Relaxed surfaces of Nb3Cu (P4/nmm)

Miller indices refer to the conventional cell with roughly a = 3.3 Å, c = 12.3 Å. A slab's termination, or an adsorbate's site, needn't be the most stable one. Unless it was free, the lattice is the bulk crystal's, which may come from another functional.

A (001) slab (2 Cu and 6 Nb atoms), relaxed in r2SCAN:
8
Lattice="3.2864 0 0 0 3.2864 0 0 0 25.8199" pbc="T T F"
Cu 2.465 2.465 7.473
Nb 0.822 0.822 8.855
Nb 2.465 2.465 10.412
Nb 0.822 0.822 12.028
Nb 2.465 2.465 13.792
Nb 0.822 0.822 15.408
Nb 2.465 2.465 16.965
Cu 0.822 0.822 18.347

A (110) slab (10 Cu and 30 Nb atoms), relaxed in r2SCAN:
40
Lattice="4.6476 0 0 0 12.2606 0 0 0 24.0752" pbc="T T F"
Nb 2.324 2.417 7.418
Nb 0 9.844 7.418
Nb 0 0.928 7.45
Nb 0 4.002 7.498
Cu 2.324 5.509 7.54
Cu 0 6.752 7.54
Nb 2.324 8.258 7.498
Nb 2.324 11.332 7.45
Nb 2.324 0.852 9.708
Nb 0 2.48 9.716
Nb 2.324 4.072 9.706
Nb 0 8.188 9.706
Nb 2.324 9.781 9.716
Nb 0 11.409 9.708
Cu 0 5.5 9.781
Cu 2.324 6.76 9.781
Nb 0 0.877 12.038
Nb 2.324 2.469 12.038
Nb 0 4.055 12.038
Cu 2.324 5.508 12.038
Cu 0 6.752 12.038
Nb 2.324 8.205 12.038
Nb 0 9.792 12.038
Nb 2.324 11.384 12.038
Cu 0 5.5 14.294
Cu 2.324 6.76 14.294
Nb 2.324 0.852 14.368
Nb 0 2.48 14.359
Nb 2.324 4.072 14.369
Nb 0 8.188 14.369
Nb 2.324 9.781 14.359
Nb 0 11.409 14.368
Cu 2.324 5.509 16.536
Cu 0 6.752 16.536
Nb 0 0.928 16.625
Nb 0 4.002 16.577
Nb 2.324 8.258 16.577
Nb 2.324 11.332 16.625
Nb 2.324 2.417 16.657
Nb 0 9.844 16.657

A (104) slab (10 Cu and 30 Nb atoms), relaxed in r2SCAN:
40
Lattice="3.2864 0 0 0 17.9757 0 0 0 24.0936" pbc="T T F"
Nb 2.465 3.864 7.548
Nb 0.822 6.157 7.509
Cu 0.822 1.363 7.565
Nb 2.465 8.405 7.595
Nb 0.822 10.711 7.7
Nb 2.465 13 7.656
Nb 0.822 15.145 7.784
Cu 2.465 17.292 7.809
Nb 2.465 1.317 9.594
Nb 0.822 3.703 9.661
Cu 0.822 17.036 9.696
Nb 2.465 6.018 9.796
Nb 0.822 8.373 9.92
Cu 2.465 15.035 9.946
Nb 2.465 10.666 9.962
Nb 0.822 12.906 9.968
Nb 0.822 1.219 11.848
Nb 2.465 16.914 11.849
Nb 2.465 3.552 11.943
Cu 0.822 14.728 11.954
Cu 2.465 12.763 12.14
Nb 0.822 5.963 12.151
Nb 2.465 8.297 12.246
Nb 0.822 10.577 12.245
Cu 0.822 12.456 14.148
Nb 2.465 14.585 14.125
Nb 0.822 16.825 14.132
Nb 2.465 1.142 14.174
Nb 0.822 3.498 14.298
Nb 2.465 5.812 14.433
Cu 2.465 10.455 14.397
Nb 0.822 8.198 14.5
Cu 0.822 10.199 16.285
Nb 2.465 12.346 16.309
Nb 0.822 14.491 16.437
Nb 2.465 16.78 16.394
Nb 0.822 1.11 16.499
Nb 0.822 5.652 16.545
Cu 2.465 8.152 16.529
Nb 2.465 3.358 16.585

A (103) slab (8 Cu and 24 Nb atoms), relaxed in r2SCAN with the first 13 atoms held:
32
Lattice="3.2864 0 0 0 15.7329 0 0 0 24.6529" pbc="T T F"
Nb 0.822 11.779 10.508
Nb 2.465 9.39 10.697
Nb 0.822 7.104 10.966
Nb 2.465 4.839 11.254
Cu 0.822 2.679 11.625
Cu 2.465 0.698 12.141
Nb 0.822 14.27 12.512
Nb 2.465 12.006 12.8
Nb 0.822 9.719 13.069
Nb 2.465 7.331 13.258
Nb 0.822 5.044 13.527
Nb 2.465 2.78 13.815
Cu 0.822 0.619 14.186
Nb 2.465 0.252 7.63
Nb 0.822 2.295 7.598
Nb 0.822 13.728 8.002
Nb 2.465 11.46 8.226
Nb 0.822 9.206 8.453
Nb 2.465 6.945 8.81
Cu 0.822 4.568 9.155
Cu 2.465 2.669 9.671
Nb 0.822 0.547 9.99
Nb 2.465 14.047 10.237
Cu 2.465 14.43 14.625
Nb 0.822 12.152 15.042
Nb 2.465 9.894 15.345
Nb 0.822 7.606 15.54
Nb 2.465 5.313 15.745
Nb 0.822 3.047 16.116
Nb 2.465 0.916 16.297
Cu 0.822 14.579 16.465
Cu 2.465 12.787 16.957
